Relaxed crystal structures

Pd3Cd4Ga (I4/mcm), relaxed in r2SCAN:
{"group": "I4/mcm", "cell": {"a": 10.402, "c": 5.275}, "sites": [["Ga", "4b", 0, 0.5, 0.25], ["Cd", "16k", 0.0854, 0.2192, 0], ["Pd", "4a", 0, 0, 0.25], ["Pd", "8h", 0.1524, 0.6524, 0]]}

Cu3Cd4Ga (I4/mcm), relaxed in r2SCAN:
{"group": "I4/mcm", "cell": {"a": 10.362, "c": 4.971}, "sites": [["Ga", "4b", 0, 0.5, 0.25], ["Cd", "16k", 0.0851, 0.2179, 0], ["Cu", "4a", 0, 0, 0.25], ["Cu", "8h", 0.154, 0.654, 0]]}

Pd2Cd5Ga (I4/mcm), relaxed in r2SCAN:
{"group": "I4/mcm", "cell": {"a": 10.735, "c": 5.205}, "sites": [["Cd", "4b", 0, 0.5, 0.25], ["Cd", "16k", 0.0775, 0.2335, 0], ["Ga", "4a", 0, 0, 0.25], ["Pd", "8h", 0.1709, 0.6709, 0]]}

Pd5GaSn2 (I4/mcm), relaxed in r2SCAN:
{"group": "I4/mcm", "cell": {"a": 10.028, "c": 5.272}, "sites": [["Pd", "4b", 0, 0.5, 0.25], ["Pd", "16k", 0.0744, 0.2098, 0], ["Ga", "4a", 0, 0, 0.25], ["Sn", "8h", 0.1628, 0.6628, 0]]}

NiPd4GaSn2 (I4/mcm), relaxed in r2SCAN:
{"group": "I4/mcm", "cell": {"a": 10.101, "c": 4.952}, "sites": [["Ni", "4b", 0, 0.5, 0.25], ["Pd", "16k", 0.0841, 0.2115, 0], ["Ga", "4a", 0, 0, 0.25], ["Sn", "8h", 0.1541, 0.6541, 0]]}

Rh5GaSn2 (I4/mcm), no spin, relaxed in r2SCAN:
{"group": "I4/mcm", "cell": {"a": 9.888, "c": 5.092}, "sites": [["Rh", "4b", 0, 0.5, 0.25], ["Rh", "16k", 0.0756, 0.2128, 0], ["Ga", "4a", 0, 0, 0.25], ["Sn", "8h", 0.1641, 0.6641, 0]]}

NiPd4GaGe2 (I4/mcm), no spin, relaxed in r2SCAN:
{"group": "I4/mcm", "cell": {"a": 9.571, "c": 5.01}, "sites": [["Ni", "4b", 0, 0.5, 0.25], ["Pd", "16k", 0.0811, 0.217, 0], ["Ga", "4a", 0, 0, 0.25], ["Ge", "8h", 0.152, 0.652, 0]]}

RhPd4GaPb2 (I4/mcm), relaxed in r2SCAN:
{"group": "I4/mcm", "cell": {"a": 10.15, "c": 5.45}, "sites": [["Rh", "4b", 0, 0.5, 0.25], ["Pd", "16k", 0.0722, 0.2033, 0], ["Ga", "4a", 0, 0, 0.25], ["Pb", "8h", 0.1598, 0.6598, 0]]}

Mo5GaGe2 (I4/mcm), relaxed in r2SCAN:
{"group": "I4/mcm", "cell": {"a": 9.861, "c": 4.945}, "sites": [["Mo", "4b", 0, 0.5, 0.25], ["Mo", "16k", 0.0766, 0.2318, 0], ["Ga", "4a", 0, 0, 0.25], ["Ge", "8h", 0.1688, 0.6688, 0]]}
